Computed properties of Nb3Fe2Au (P4/mmm)

Nb3Fe2Au was built from Zr3Fe2Au (P4/mmm; itself a constructed crystal) by replacing Zr by Nb.

How was it computed?
Structure relaxed by PBEsol in our DFT code. Also run on that structure: MS-PBEl (VASP). Relaxed separately: the hybrid HSE06 (our DFT code) and the machine-learned potential PET-OMat-S.

Computing times, on virtual CPUs of a shared AMD EPYC server
Method | k-points | One run
PBEsol (our DFT code) | 12×12×4 | 65 s on 1 CPU
MS-PBEl (VASP) | 12×12×4 | not given
r2SCAN (VASP) | 12×12×4 | not given
HSE06 (our DFT code) | 10×10×3 | 98 s on 8 CPUs
PET-OMat-S | n/a | under 1 s on 1 CPU
One run is the wall time to compute the 6-atom cell from scratch, at fixed geometry with those k-points, plus any analysis of its bands, orbitals and charges, which differs between methods.

HSE06 tends to make a metal's bands too wide and its moments too large, so a GGA is often nearer to measurement. MS-PBEl is a meta-GGA “made simple”, meant for molecules on metals. The density of states is a broadened average over interpolated bands, and can be 20% or more from the value at the Fermi level itself. The spins were started parallel, and another order may lie lower.

Where are the atoms?
The crystal is tetragonal (P4/mmm). Its primitive cell in fractional coordinates:
a, b, c = 2.888, 2.888, 10.69 Å; α, β, γ = 90°, 90°, 90°
Fe 0.5 0.5 0.1387
Fe 0.5 0.5 0.8613
Nb 0 0 0
Nb 0 0 0.3026
Nb 0 0 0.6974
Au 0.5 0.5 0.5

What is known of its stability?
At 0 K, PBEsol finds no imaginary vibration at the zone centre.

What does the calculation predict?
Property | Method and value
Formation energy (eV/atom) | PBEsol gives −0.087, PET-OMat-S gives −0.038
Spin moment per atom (μB) | PBEsol gives 0.07, HSE06 gives 0.78, MS-PBEl gives 0.27
Volume per atom (Å³) | PBEsol gives 14.87, PET-OMat-S gives 15.54
Bulk modulus (GPa) | PBEsol gives 214, PET-OMat-S gives 181
Density of states at E_F (states/eV per atom) | PBEsol gives 0.98, HSE06 gives 0.60, MS-PBEl gives 0.80
Shear modulus (GPa) | PBEsol gives 67, PET-OMat-S gives 55
Debye temperature from elasticity (K) | PBEsol gives 338, PET-OMat-S gives 308

It has no band gap in PBEsol, and the states at the Fermi level are mainly Nb d and Fe d. It has none in HSE06 either.